Relaxed structures from a DFT study of As on Ga's site near the interface of Al2O3 on As-terminated In0.5Ga0.5As(001)

They can include metastable forms and reference structures, such as a clean host or a free molecule. Learned potentials proposed many of the starting structures, and made any amorphous part.

A periodic cell (Al116As113Ga47H8In48O162, charge +2), relaxed in HSE06:
494
Lattice="11.849 11.7451 0 -11.849 11.7451 0 -0.5169 -0.4714 31.2563" pbc="T T T"
As 4.144 4.746 0.199
As 0.936 12.48 0.212
As -3.872 13.809 0.237
As 7.949 13.81 0.223
As 4.164 16.43 0.178
As -3.719 7.725 0.29
As -10.757 12.479 0.327
As -1.229 16.542 0.322
As 0.638 18.205 0.295
As -3.744 19.477 0.254
As -1.179 4.837 0.396
H 5.247 5.777 0.382
As -7.293 10.578 0.425
H 5.24 17.485 0.388
As 0.678 6.51 0.481
As 3.452 9.348 0.623
As 9.571 9.696 0.596
As -2.24 9.683 0.652
In 5.783 8.728 1.53
In -0.056 14.499 1.531
In -0.058 2.804 1.649
Ga 2.662 11.48 1.595
In -6.069 14.743 1.58
In -5.971 8.671 1.686
Ga 8.49 11.752 1.715
In 5.734 14.681 1.661
In -0.168 20.29 1.704
As -9.033 11.595 1.754
Ga -3.297 11.742 1.757
Ga 2.549 17.418 1.769
Ga -2.815 17.675 1.834
Ga 2.638 5.758 1.899
Ga -2.821 5.926 1.887
In -0.13 8.616 1.881
As 4.128 13.066 2.996
As 4.116 18.95 3.047
As -4.457 4.407 3.09
As -1.744 13.139 3.109
As 10.066 13.134 3.081
As -7.642 13.162 3.136
As -4.451 16.166 3.116
As 4.198 7.22 3.181
As 7.241 10.184 3.183
As 1.435 21.832 3.177
As 1.446 4.155 3.313
As 1.406 10.145 3.296
As -4.517 10.165 3.272
As 1.409 15.87 3.254
As -1.682 7.299 3.517
As -1.655 19.061 3.47
In 5.661 11.679 4.633
In 11.619 11.667 4.608
Ga -3.129 14.586 4.582
Ga 8.692 14.592 4.599
In 5.728 17.516 4.611
In 5.732 5.75 4.682
Ga 2.814 8.66 4.689
Ga 8.674 8.776 4.729
In -6.108 11.625 4.71
In -0.235 11.633 4.67
Ga 2.867 14.495 4.653
In -0.107 17.402 4.75
Ga 2.882 20.388 4.67
In -0.118 5.673 4.796
Ga -3.133 8.76 4.827
Ga -9.033 14.539 4.779
As -4.562 7.234 6.144
As 4.144 10.175 6.14
As 10.094 10.201 6.148
As -10.426 13.026 6.135
As -4.497 13.138 6.103
As 1.444 13.063 6.111
As 7.328 13.112 6.07
As -1.8 16.004 6.148
As 4.193 16.01 6.107
As -4.531 18.992 6.138
As 1.47 18.957 6.131
As -1.809 4.244 6.159
As 4.213 4.245 6.189
As 1.47 7.197 6.182
As -7.704 10.162 6.152
As -1.757 10.209 6.236
In -0.174 2.787 7.609
Ga 2.809 5.729 7.636
Ga -3.175 5.758 7.615
In -0.15 8.672 7.645
In 5.741 8.719 7.629
Ga 2.78 11.613 7.635
Ga -3.15 11.67 7.635
Ga 8.703 11.673 7.589
In -0.152 14.54 7.588
In 5.773 14.558 7.616
Ga -3.155 17.518 7.608
Ga 2.818 17.474 7.596
In -0.161 20.423 7.605
In -6.106 8.699 7.659
Ga -9.077 11.591 7.664
In -6.064 14.534 7.675
As -4.519 4.297 9.098
As 1.416 4.269 9.068
As -1.797 7.22 9.082
As 4.163 7.207 9.074
As -10.436 10.127 9.112
As 1.431 10.148 9.113
As -4.507 10.19 9.092
As 7.36 10.191 9.064
As -7.688 13.064 9.109
As -1.76 13.109 9.075
As 4.168 13.089 9.083
As 10.075 13.088 9.074
As 1.423 16.033 9.052
As -4.501 16.057 9.105
As 4.146 18.94 9.074
As -1.78 18.974 9.076
Ga -3.122 2.829 10.538
In -0.219 5.714 10.544
Ga -3.11 14.582 10.542
Ga 2.793 14.572 10.538
In -0.207 17.465 10.54
In -0.188 -0.124 10.561
Ga 2.785 2.817 10.554
In 5.716 5.754 10.587
Ga 2.791 8.642 10.562
Ga -3.145 8.717 10.575
Ga 8.709 8.726 10.565
In -6.084 11.617 10.616
In -0.181 11.628 10.558
In 5.775 11.632 10.58
In 5.711 17.491 10.585
Ga 2.781 20.37 10.569
As -4.542 7.235 12.013
As 1.374 7.176 11.999
As -7.658 10.065 12.005
As 4.207 10.083 11.99
As -1.761 10.182 12.048
As -10.462 13.133 11.999
As 1.394 13.146 11.992
As -4.477 13.157 12.023
As 7.371 13.152 12.023
As 1.372 18.916 12.015
As -4.533 18.987 12.009
As -1.763 4.225 12.051
As 4.137 4.261 12.061
As 10.087 10.178 12.053
As -1.753 15.98 12.052
As 4.135 16.005 12.064
Ga -9.053 11.6 13.325
Ga 2.807 11.612 13.315
Ga -3.189 5.722 13.421
Ga -3.184 17.471 13.419
Ga 2.679 5.686 13.501
In -0.177 8.665 13.504
Ga -3.085 11.735 13.501
Ga 8.766 11.736 13.503
Ga 2.682 17.425 13.51
In -0.181 20.407 13.512
In -0.162 2.803 13.608
In -6.091 8.648 13.605
In 5.764 8.661 13.593
In -0.158 14.55 13.608
In -6.052 14.591 13.558
In 5.8 14.592 13.556
As -10.421 10.251 14.827
As 1.434 10.258 14.815
As -7.704 13.008 14.803
As 4.151 13.013 14.807
As 4.021 7.147 14.934
As -1.866 7.159 14.873
As -4.443 10.275 14.901
As 7.412 10.275 14.903
As -1.866 18.901 14.88
As 4.02 18.88 14.949
As 1.39 4.255 15.146
As -4.537 4.422 15.06
As -1.711 13.098 15.146
As -4.537 16.171 15.055
As -1.706 1.35 15.15
As 1.391 15.998 15.153
Ga -3.061 8.789 16.32
Ga 8.789 8.786 16.325
Ga -8.999 8.872 16.297
Ga 2.851 8.878 16.291
In -6.226 11.552 16.379
In 5.632 11.555 16.379
Ga -9.065 14.282 16.43
Ga 2.785 14.28 16.434
Ga -3.137 2.946 16.474
In -0.322 5.798 16.488
Ga -3.147 14.689 16.473
In -0.319 17.543 16.495
In 5.513 5.733 16.571
In -11.927 11.52 16.621
In -0.078 11.524 16.609
In 5.522 17.475 16.586
As -5.27 7.986 17.523
As 0.744 7.997 17.495
As 6.579 7.981 17.515
As 0.745 19.738 17.506
H -3.424 12.085 17.734
H 8.438 12.082 17.73
As -9.718 12.322 17.796
As 2.131 12.323 17.788
As -4.534 13.119 17.761
As 7.33 13.117 17.76
As -7.274 15.271 17.762
As 4.563 15.273 17.788
As -1.199 9.482 17.919
As -7.162 9.605 17.874
As 4.694 9.606 17.87
As -1.199 21.222 17.928
As -1.854 4.509 18.251
As -1.859 16.259 18.252
H 1.07 7.705 18.945
H 1.068 19.447 18.957
Al 3.01 3.944 19.449
Al 2.993 15.727 19.458
O -2.275 11.51 19.743
O 9.594 11.498 19.746
O 1.409 4.65 19.76
O -4.984 5.912 19.844
O 1.39 16.424 19.783
O -4.973 17.644 19.833
Al -0.16 3.727 19.867
Al -4.951 7.847 19.924
Al 6.914 7.843 19.911
Al -0.178 15.495 19.882
O 0.002 1.937 19.991
Al -3.224 5.719 19.974
O -0.018 13.707 19.962
Al -3.218 17.456 19.977
Al -10.275 12.765 20.105
Al 1.558 12.802 20.078
O -4.931 9.612 20.221
O 6.937 9.613 20.196
Al -4.403 13.486 20.189
Al 7.473 13.484 20.186
O -7.365 12.079 20.338
O 4.519 12.115 20.302
O -3.086 7.492 20.405
O -3.075 19.228 20.4
Al -1.451 1.035 20.509
O -2.708 2.326 20.525
Al -3.543 10.677 20.524
Al 8.324 10.666 20.524
Al -1.466 12.799 20.493
O -2.735 14.081 20.519
O 3.819 5.156 20.572
Al -6.252 10.81 20.644
Al 5.615 10.825 20.596
O 3.805 16.925 20.587
Al 4.512 13.73 20.732
O -9.106 14.238 20.681
O 2.74 14.26 20.68
O -5.773 14.531 20.714
O 6.115 14.547 20.702
Al -7.359 13.69 20.78
Al 5.471 5.746 20.878
Al -6.386 5.755 20.896
O -4.754 11.913 20.948
O 7.117 11.911 20.939
Al 2.13 5.833 21.048
O -6.419 7.516 21.115
O 5.45 7.51 21.09
Al 2.107 17.595 21.082
O -10.695 11.583 21.309
O 1.122 11.631 21.279
O 2.63 7.516 21.403
O 2.602 19.261 21.485
O -0.703 3.866 21.588
O -3.104 4.958 21.598
O 0.393 6.386 21.598
O -0.707 15.587 21.616
O -3.115 16.694 21.603
Al -2.019 8.257 21.66
O 0.366 18.12 21.667
Al -2.012 19.983 21.667
O -0.32 8.893 21.849
O -2.724 9.885 21.878
O 9.135 9.869 21.882
O -0.315 20.606 21.905
Al -2.504 3.324 22.009
Al 4.137 8.323 21.998
O -7.148 10.027 22.046
O 4.72 10.043 21.993
Al -2.532 15.057 22.016
Al -7.728 8.305 22.056
O -1.344 0.715 22.286
O -1.362 12.495 22.273
O -5.6 5.129 22.415
Al 1.076 7.855 22.376
Al 0.637 10.407 22.362
O -5.618 16.864 22.41
Al 0.653 22.111 22.401
O 1.982 4.749 22.504
O -7.44 14.371 22.519
O 4.432 14.403 22.487
Al -5.685 15.064 22.465
Al 6.193 15.073 22.452
O 1.983 16.5 22.521
Al 1.051 19.553 22.507
Al 0.188 4.986 22.625
O -4.075 14.284 22.645
O 7.806 14.297 22.643
Al 2.701 3.176 22.713
Al 2.717 14.927 22.675
Al 0.184 16.703 22.669
Al -3.913 5.895 22.915
Al -3.936 17.629 22.915
O -2.572 7.169 22.985
O 1.919 9.401 23.017
O -2.599 18.903 22.982
O -9.963 9.351 23.142
Al 9.741 10.844 23.223
Al -2.117 10.864 23.216
Al -0.428 1.819 23.337
O 1.245 2.394 23.305
Al -0.439 13.604 23.316
O 1.243 14.175 23.284
Al -7.077 10.955 23.61
Al 4.785 10.982 23.554
O -1.733 2.983 23.665
O 4.093 7.731 23.708
O 5.895 12.487 23.743
O -1.776 14.726 23.674
O -7.757 7.708 23.765
O -0.44 10.763 23.818
O -5.97 12.469 23.783
O -0.44 22.466 23.847
O -3.392 11.763 24.011
O 8.465 11.756 24.003
Al -4.391 13.218 24.018
Al 7.477 13.218 24
O 1.23 7.301 24.078
O 3.536 12.271 24.091
O -4.752 7.041 24.245
O -8.323 12.228 24.155
O 1.218 18.966 24.215
O -0.402 5.169 24.315
O 6.11 9.994 24.348
O -5.743 14.885 24.321
O 6.13 14.894 24.309
O -4.775 18.774 24.251
O -3.513 4.852 24.376
O -5.733 9.977 24.379
Al -7.227 13.67 24.44
Al 4.641 13.692 24.404
O -3.55 16.592 24.381
O -0.42 16.874 24.354
Al 2.572 8.576 24.538
O -2.799 9.438 24.513
O 9.03 9.428 24.53
O 3.212 3.277 24.614
Al -3.037 7.717 24.62
Al -9.287 8.516 24.648
O 3.232 15.056 24.592
Al -3.057 19.453 24.612
Al -6.442 7.183 24.8
Al 5.372 7.182 24.777
O 3.748 9.983 24.83
Al -1.877 4.272 24.883
O -8.102 9.935 24.912
Al -4.145 10.435 24.942
Al 7.687 10.441 24.933
Al -1.92 16.014 24.89
O -0.023 1.384 25.021
O -0.02 13.195 25.01
Al -5.154 4.637 25.082
Al -5.195 16.386 25.084
Al 1.538 2.373 25.202
Al 1.547 14.18 25.162
O 5.083 5.475 25.253
Al 0.814 6.095 25.31
O 5.13 17.222 25.264
Al -11.966 11.445 25.416
Al -0.12 11.505 25.387
Al 0.839 17.66 25.44
Al 3.01 11.468 25.64
Al -8.822 11.429 25.718
Al 3.575 4.601 25.793
O -3.955 13.408 25.808
O 7.91 13.404 25.792
Al 3.625 16.358 25.791
O 2.466 5.9 25.937
O 1.352 10.765 25.93
O -2.239 18.727 25.927
O -2.279 6.994 25.969
Al -6.518 9.833 26.006
Al 5.29 9.853 25.966
O -10.501 10.748 26.04
O 2.538 17.676 26.01
O 0.991 3.669 26.228
O 2.452 13.081 26.244
O 4.949 13.704 26.235
O 1.038 15.546 26.18
O -6.507 8.076 26.343
O 5.308 8.095 26.304
O 2.217 8.446 26.294
O -9.391 13.037 26.303
O -6.921 13.724 26.272
O -1.977 3.438 26.435
O -1.995 15.196 26.447
O 2.206 20.18 26.429
O -1.512 11.811 26.479
O 10.319 11.767 26.48
Al -2.316 1.653 26.583
O -4.723 10.232 26.586
O 7.073 10.274 26.571
Al -2.332 13.419 26.601
Al -5.299 14.088 26.738
Al 6.563 14.08 26.722
O -5.048 15.849 26.735
O 6.836 15.841 26.733
O 0.302 6.702 26.909
O -7.38 11.119 26.884
O 4.386 11.116 26.861
O 0.296 18.348 27.089
Al -1.249 7.554 27.239
Al -1.285 19.312 27.23
O -0.701 9.252 27.264
Al 1.138 9.565 27.322
O -0.678 20.979 27.306
O 3.488 3.849 27.449
Al 2.15 6.999 27.449
O 3.548 15.583 27.428
Al -8.342 13.778 27.53
Al 3.522 13.769 27.492
Al 2.223 18.718 27.537
Al 1.154 21.318 27.451
Al 1.147 15.401 27.945
Al 1.114 3.658 27.959
Al 5.198 7.62 28.033
Al -1.212 10.831 27.973
Al 10.58 10.805 27.978
Al -6.597 7.607 28.07
O 3.825 6.531 28.239
Al -4.143 10.024 28.247
Al 7.642 10.026 28.23
Al -2.144 3.693 28.276
Al -5.064 4.824 28.334
Al -2.154 15.462 28.308
Al -5.106 16.582 28.333
O 3.883 18.272 28.314
O -2.467 1.918 28.357
O -5.224 6.56 28.437
O 6.569 6.571 28.42
O -3.461 8.468 28.417
O 8.344 8.474 28.351
O 0.473 11.128 28.367
O -2.48 13.687 28.374
O -4.965 13.766 28.408
O 6.899 13.773 28.394
O -11.483 11.14 28.49
O 1.833 2.129 28.627
O 1.783 8.454 28.636
Al -7.082 11.226 28.65
Al 4.736 11.219 28.621
O 1.852 13.87 28.575
O -0.472 15.881 28.589
O -0.491 4.099 28.669
O 1.686 5.279 28.705
O -2.788 11.122 28.702
O 9.013 11.106 28.703
O -3.402 16.655 28.742
O 1.766 16.997 28.683
O -3.363 4.893 28.759
O -1.505 6.758 28.829
O -7.131 9.139 28.807
O 4.705 9.161 28.77
O -1.579 18.528 28.801
O 1.794 20.163 28.795
O -7.421 13.066 28.925
O 4.448 13.084 28.878
Al 3.603 4.896 28.955
O -8.962 11.005 28.976
O -5.285 11.181 28.994
O 6.524 11.188 28.997
Al 3.658 16.602 28.956
Al -0.043 17.57 29.047
Al -3.399 6.848 29.084
Al -3.448 18.609 29.064
O 2.98 11.042 29.185
Al -3.851 12.555 29.176
Al 7.981 12.551 29.17
O -6.439 15.831 29.205
O 5.447 15.833 29.207
Al -0.076 5.731 29.316
Al -10.292 12.208 29.296
Al 1.558 12.205 29.328
Al -8.757 9.32 29.593
Al 3.061 9.278 29.568
Al -6.183 14.092 29.677
Al 5.672 14.087 29.664
H 9.429 9.432 30.411
H -2.387 9.433 30.469

A periodic cell (Al116As113Ga47H8In48O162, charge +1, net moment 1 μB), relaxed in HSE06:
494
Lattice="11.849 11.7451 0 -11.849 11.7451 0 -0.5169 -0.4714 31.2563" pbc="T T T"
As 4.169 4.762 0.206
As 0.935 12.477 0.219
As -3.911 13.81 0.231
As 7.949 13.811 0.231
As 4.159 16.468 0.194
As -3.73 7.731 0.281
As -10.934 12.39 0.263
As -3.73 19.48 0.27
As -1.178 4.82 0.407
H 5.256 5.814 0.368
As -1.203 16.582 0.391
H 5.255 17.507 0.38
As 0.671 6.505 0.486
As 0.679 18.228 0.465
As -8.482 9.208 0.616
As 3.461 9.356 0.63
As -2.253 9.692 0.648
As 9.584 9.7 0.62
In 5.789 8.733 1.545
In -0.049 14.498 1.548
In -0.026 2.764 1.628
In -6.062 8.694 1.578
As -9.147 11.399 1.614
Ga 2.662 11.482 1.606
Ga -3.328 11.757 1.744
Ga 8.51 11.758 1.739
In 5.731 14.694 1.667
In -6.066 14.792 1.67
In -0.177 20.333 1.799
Ga 2.639 5.755 1.898
Ga -2.828 5.923 1.881
In -0.143 8.617 1.874
Ga 2.627 17.443 1.89
Ga -2.815 17.704 1.877
As 4.126 13.072 3.007
As -4.459 4.407 3.11
As -1.762 13.144 3.106
As 10.075 13.149 3.105
As -7.646 13.229 3.115
As -4.421 16.207 3.143
As 4.197 7.223 3.187
As -4.624 10.199 3.2
As 7.249 10.187 3.2
As 4.202 18.915 3.176
As 1.446 4.153 3.312
As 1.397 10.143 3.297
As 1.417 15.855 3.286
As 1.372 21.86 3.25
As -1.703 7.308 3.51
As -1.67 19.07 3.516
In 5.664 11.685 4.64
Ga -3.127 14.6 4.599
Ga 8.694 14.594 4.605
In 5.74 5.77 4.7
Ga 2.809 8.662 4.691
In -0.254 11.633 4.662
In -6.154 11.722 4.673
In 11.62 11.701 4.66
Ga 2.86 14.478 4.683
In 5.747 17.462 4.702
Ga 2.872 20.399 4.676
In -0.124 5.675 4.779
Ga -3.201 8.771 4.767
Ga 8.675 8.792 4.766
Ga -8.964 14.575 4.765
In -0.101 17.408 4.765
As -7.699 10.197 6.138
As 4.138 10.181 6.145
As 1.427 13.046 6.125
As -10.397 13.077 6.138
As -4.493 13.141 6.109
As 7.328 13.115 6.086
As -1.809 4.257 6.165
As 4.213 4.293 6.221
As -4.557 7.242 6.167
As 1.456 7.204 6.181
As 7.315 7.266 6.168
As -1.806 10.207 6.199
As 10.089 10.223 6.183
As -1.793 16.012 6.166
As 4.183 15.97 6.162
As 1.472 18.963 6.151
In -0.161 2.806 7.608
Ga -3.164 5.772 7.624
In -6.119 8.727 7.645
In -0.182 8.684 7.617
In 5.734 8.735 7.645
Ga 2.77 11.607 7.644
Ga -3.156 11.679 7.632
Ga 8.699 11.683 7.612
In -0.152 14.542 7.598
Ga -3.153 17.527 7.62
Ga 2.814 17.476 7.61
In -0.162 20.431 7.614
Ga 2.803 5.757 7.653
Ga -9.074 11.611 7.652
In -6.061 14.549 7.669
In 5.775 14.536 7.653
As -4.516 4.305 9.106
As 1.416 4.289 9.083
As -1.794 7.232 9.095
As 4.155 7.229 9.092
As -10.431 10.143 9.112
As 1.409 10.142 9.109
As -4.51 10.198 9.094
As 7.353 10.203 9.086
As -7.686 13.08 9.111
As -1.762 13.109 9.081
As 4.157 13.075 9.108
As 10.081 13.108 9.078
As 1.421 16.034 9.067
As -4.501 16.064 9.114
As -1.78 18.984 9.089
As 4.149 18.954 9.073
Ga -3.118 2.84 10.542
Ga -3.11 14.587 10.543
Ga 2.791 14.575 10.548
In -0.209 17.471 10.546
In -0.186 -0.112 10.558
Ga 2.788 2.829 10.554
In -0.218 5.728 10.553
In -6.139 5.758 10.582
In 5.714 5.763 10.586
Ga -3.15 8.729 10.577
Ga 2.777 8.652 10.569
Ga 8.708 8.734 10.572
In -6.084 11.631 10.612
In -0.184 11.632 10.561
In 5.769 11.632 10.603
Ga 2.781 20.383 10.564
As 1.39 1.398 12.001
As -4.543 7.243 12.017
As 1.371 7.185 12.013
As -7.657 10.076 12.004
As 4.196 10.085 12.004
As 1.391 13.148 11.999
As -4.475 13.164 12.026
As 7.372 13.162 12.028
As 1.373 18.926 12.014
As -4.535 18.994 12.015
As -1.762 4.236 12.059
As 4.138 4.272 12.067
As -1.764 10.189 12.054
As 10.09 10.19 12.056
As -1.754 15.985 12.058
As 4.137 16.016 12.067
Ga -9.05 11.61 13.323
Ga 2.802 11.617 13.323
Ga -3.19 5.73 13.422
Ga -3.186 17.477 13.42
Ga 2.68 5.693 13.505
In -0.181 8.673 13.509
Ga -3.085 11.744 13.503
Ga 8.766 11.745 13.503
Ga 2.682 17.437 13.508
In -0.178 20.417 13.509
In -0.16 2.81 13.608
In -6.092 8.66 13.602
In 5.759 8.664 13.597
In -6.048 14.601 13.556
In -0.158 14.556 13.609
In 5.801 14.602 13.556
As -10.418 10.26 14.827
As 1.432 10.263 14.823
As -7.699 13.017 14.802
As 4.152 13.02 14.806
As -1.868 7.165 14.877
As 4.02 7.15 14.942
As -4.442 10.283 14.903
As 7.409 10.283 14.902
As -1.866 18.911 14.877
As 4.018 18.893 14.949
As 1.392 4.262 15.148
As -4.535 4.431 15.062
As -1.708 13.105 15.15
As -4.535 16.177 15.058
As -1.707 1.359 15.151
As 1.393 16.007 15.152
Ga -3.06 8.796 16.32
Ga 8.789 8.796 16.32
Ga -8.999 8.881 16.302
Ga 2.851 8.883 16.295
In -6.221 11.562 16.379
In 5.63 11.562 16.379
Ga -9.06 14.291 16.425
Ga 2.79 14.29 16.429
Ga -3.14 2.951 16.474
In -0.319 5.806 16.487
Ga -3.142 14.696 16.472
In -0.319 17.551 16.487
In 5.516 5.738 16.573
In -11.926 11.53 16.615
In -0.077 11.531 16.613
In 5.518 17.481 16.577
As -5.269 7.988 17.515
As 0.745 8.002 17.5
As 6.58 7.988 17.513
As 0.743 19.746 17.505
H -3.416 12.089 17.731
H 8.438 12.087 17.729
As -9.715 12.332 17.785
As 2.135 12.332 17.786
As -4.525 13.124 17.761
As 7.329 13.122 17.761
As -7.269 15.276 17.763
As 4.583 15.271 17.769
As -1.198 9.487 17.92
As -7.153 9.612 17.875
As 4.695 9.611 17.872
As -1.199 21.232 17.922
As -1.851 4.518 18.249
As -1.854 16.264 18.246
H 1.065 7.707 18.95
H 1.061 19.451 18.955
Al 3.012 3.955 19.445
Al 3.012 15.701 19.444
O -2.255 11.508 19.742
O 9.597 11.511 19.743
O 1.412 4.663 19.759
O -4.967 5.903 19.829
O 1.411 16.407 19.755
O -4.97 17.649 19.827
Al -0.162 3.747 19.868
Al -4.933 7.846 19.909
Al 6.915 7.847 19.907
Al -0.165 15.492 19.862
O -0.004 1.96 19.968
Al -3.212 5.716 19.975
O -0.009 13.705 19.963
Al -3.215 17.461 19.972
Al -10.279 12.796 20.081
Al 1.566 12.798 20.079
O -4.91 9.615 20.198
O 6.941 9.617 20.193
Al -4.389 13.489 20.187
Al 7.468 13.49 20.188
O -7.34 12.098 20.322
O 4.517 12.104 20.314
O -3.074 7.489 20.401
O -3.075 19.234 20.396
Al -1.449 1.053 20.5
O -2.714 2.339 20.523
Al -3.525 10.675 20.517
Al 8.326 10.675 20.514
Al -1.454 12.798 20.497
O -2.721 14.081 20.52
O 3.823 5.165 20.568
Al -6.232 10.819 20.611
Al 5.62 10.823 20.608
O 3.824 16.91 20.568
O -9.101 14.247 20.665
O 2.748 14.249 20.672
O -5.755 14.537 20.712
O 6.104 14.542 20.71
Al -7.35 13.707 20.767
Al 4.508 13.714 20.759
Al -6.37 5.748 20.877
Al 5.476 5.75 20.876
O -4.735 11.913 20.939
O 7.119 11.914 20.939
Al 2.135 5.839 21.048
Al 2.134 17.583 21.047
O -6.396 7.512 21.09
O 5.452 7.514 21.089
O -10.721 11.62 21.279
O 1.123 11.624 21.277
O 2.633 7.52 21.406
O 2.634 19.263 21.41
O -0.696 3.862 21.596
O -3.1 4.96 21.602
O 0.395 6.383 21.606
O -0.702 15.607 21.588
O -3.107 16.703 21.599
O 0.393 18.127 21.6
Al -2.015 8.252 21.662
Al -2.016 19.995 21.659
O -0.314 8.886 21.844
O -0.314 20.626 21.844
O -2.719 9.88 21.878
O 9.132 9.879 21.874
Al -2.509 3.325 22.015
Al -7.706 8.317 22.007
Al 4.141 8.321 22.004
O -7.119 10.035 22.013
O 4.731 10.039 22.007
Al -2.514 15.068 22.011
O -1.351 0.74 22.279
O -1.356 12.486 22.277
O -5.6 5.128 22.406
Al 1.079 7.852 22.382
Al 0.639 10.399 22.361
O -5.607 16.87 22.404
Al 1.078 19.591 22.386
Al 0.641 22.138 22.36
O 1.996 4.763 22.507
O -7.432 14.394 22.505
O 4.425 14.398 22.498
Al -5.67 15.07 22.461
Al 6.187 15.072 22.46
O 1.991 16.502 22.499
Al 0.198 4.982 22.635
O -4.055 14.295 22.645
O 7.801 14.297 22.648
Al 0.194 16.724 22.625
Al 2.715 3.193 22.725
Al 2.714 14.929 22.703
Al -3.919 5.892 22.918
Al -3.926 17.634 22.915
O -2.582 7.17 22.986
O -9.928 9.392 23.031
O 1.924 9.399 23.022
O -2.59 18.913 22.981
Al -2.117 10.859 23.215
Al 9.732 10.857 23.213
Al -0.428 1.847 23.322
O 1.246 2.423 23.299
Al -0.432 13.591 23.32
O 1.244 14.164 23.289
Al -7.059 10.974 23.576
Al 4.793 10.978 23.57
O -1.739 2.998 23.672
O -7.746 7.721 23.715
O 4.097 7.723 23.711
O -1.746 14.741 23.666
O -0.445 10.729 23.816
O -5.959 12.487 23.752
O 5.895 12.489 23.751
O -0.446 22.466 23.815
O -3.384 11.762 24.014
O 8.47 11.764 24.015
Al -4.378 13.223 24.011
Al 7.474 13.225 24.013
O 1.231 7.303 24.084
O -8.312 12.252 24.122
O 3.54 12.257 24.108
O 1.237 19.03 24.084
O -4.763 7.033 24.249
O -4.772 18.774 24.244
O -0.395 5.166 24.324
O -5.732 14.895 24.315
O 6.124 14.897 24.313
O -0.405 16.909 24.312
O -3.523 4.852 24.381
O -5.727 10.002 24.372
O 6.124 10.001 24.362
Al -7.214 13.681 24.429
Al 4.637 13.686 24.422
O -3.532 16.594 24.377
Al -9.27 8.557 24.548
Al 2.576 8.572 24.547
O -2.81 9.432 24.525
O 9.038 9.43 24.519
O 3.22 3.283 24.613
Al -3.046 7.711 24.625
O 3.223 15.033 24.599
Al -3.056 19.455 24.619
Al -6.463 7.177 24.784
Al 5.377 7.175 24.78
O 3.761 9.967 24.841
Al -1.883 4.285 24.895
O -8.09 9.962 24.85
Al 7.703 10.441 24.947
Al -1.891 16.029 24.887
O -0.017 1.387 24.993
Al -4.145 10.441 24.953
O -0.021 13.144 24.995
Al -5.169 4.643 25.089
Al -5.177 16.387 25.089
Al 1.536 2.375 25.2
Al 1.538 14.132 25.185
O 5.094 5.47 25.259
Al 0.813 6.101 25.318
O 5.105 17.218 25.257
Al 0.82 17.813 25.314
Al -11.978 11.454 25.385
Al -0.124 11.463 25.389
Al -8.831 11.437 25.67
Al 3.022 11.447 25.658
Al 3.584 4.6 25.802
O -3.948 13.409 25.8
O 7.902 13.408 25.804
Al 3.596 16.344 25.789
O 2.464 5.888 25.941
O -10.501 10.734 25.947
O 1.356 10.738 25.931
O 2.479 17.636 25.934
O -2.268 6.978 25.959
Al -6.538 9.838 25.987
Al 5.312 9.839 25.979
O -2.28 18.718 25.951
O 0.99 3.649 26.249
O 0.994 15.426 26.219
O -6.528 8.082 26.319
O 5.319 8.082 26.31
O 2.225 8.43 26.303
O -9.39 13.03 26.288
O 2.46 13.043 26.268
O -6.909 13.704 26.257
O 4.94 13.717 26.25
O 2.225 20.167 26.304
O -1.986 3.447 26.445
O -1.987 15.194 26.438
O -1.516 11.791 26.48
O 10.336 11.789 26.482
Al -2.322 1.662 26.597
O -4.749 10.245 26.592
O 7.103 10.241 26.584
Al -2.322 13.409 26.592
Al -5.293 14.083 26.738
Al 6.555 14.086 26.74
O -5.035 15.845 26.738
O 6.821 15.847 26.739
O 0.303 6.7 26.919
O -7.452 11.083 26.893
O 4.414 11.104 26.866
O 0.299 18.437 26.903
Al -1.258 7.545 27.246
Al -1.262 19.281 27.229
O -0.701 9.243 27.268
Al 1.139 9.55 27.332
O -0.705 20.982 27.257
Al 1.129 21.269 27.319
O 3.503 3.837 27.448
O 3.51 15.591 27.437
Al 2.154 6.985 27.46
Al -8.341 13.765 27.524
Al 3.503 13.772 27.517
Al 2.153 18.709 27.456
Al 1.111 3.629 27.981
Al -6.637 7.602 28.048
Al 5.205 7.61 28.042
Al -1.215 10.821 27.981
Al 10.628 10.812 27.975
Al 1.113 15.39 27.956
O 3.831 6.518 28.24
Al -4.155 10.011 28.25
Al 7.687 10.011 28.244
O 3.835 18.263 28.248
Al -2.155 3.7 28.294
Al -5.088 4.836 28.34
Al -2.157 15.45 28.288
Al -5.096 16.584 28.337
O -2.471 1.924 28.367
O -5.256 6.57 28.432
O 6.584 6.572 28.429
O -3.45 8.458 28.386
O 8.393 8.459 28.382
O -11.387 11.103 28.403
O 0.472 11.117 28.372
O -2.475 13.676 28.362
O -4.953 13.755 28.403
O 6.9 13.77 28.408
O 1.849 2.096 28.638
O 1.789 8.443 28.645
Al -7.089 11.208 28.648
Al 4.754 11.214 28.627
O 1.857 13.867 28.603
O 1.776 20.177 28.64
O -0.493 4.088 28.678
O 1.69 5.259 28.71
O -2.798 11.112 28.703
O 9.051 11.107 28.702
O -0.492 15.839 28.66
O -3.388 16.651 28.748
O 1.689 17.022 28.685
O -3.384 4.901 28.76
O -1.509 6.744 28.831
O -7.142 9.132 28.805
O 4.712 9.151 28.776
O -1.51 18.494 28.82
O -7.397 13.066 28.895
O 4.455 13.076 28.884
Al 3.61 4.882 28.962
O -5.3 11.159 29.01
O 6.551 11.173 28.995
Al 3.619 16.621 28.955
Al -3.41 6.849 29.094
Al -3.414 18.595 29.089
O -8.849 11.018 29.247
O 2.987 11.035 29.178
Al 7.992 12.544 29.18
Al -3.846 12.55 29.183
O -6.425 15.825 29.203
O 5.424 15.833 29.204
Al -0.077 5.72 29.325
Al -10.279 12.169 29.347
Al 1.561 12.197 29.337
Al -0.081 17.469 29.305
Al -8.79 9.246 29.562
Al 3.068 9.275 29.574
Al -6.174 14.085 29.675
Al 5.67 14.091 29.675
H 9.464 9.439 30.441
H -2.381 9.436 30.469
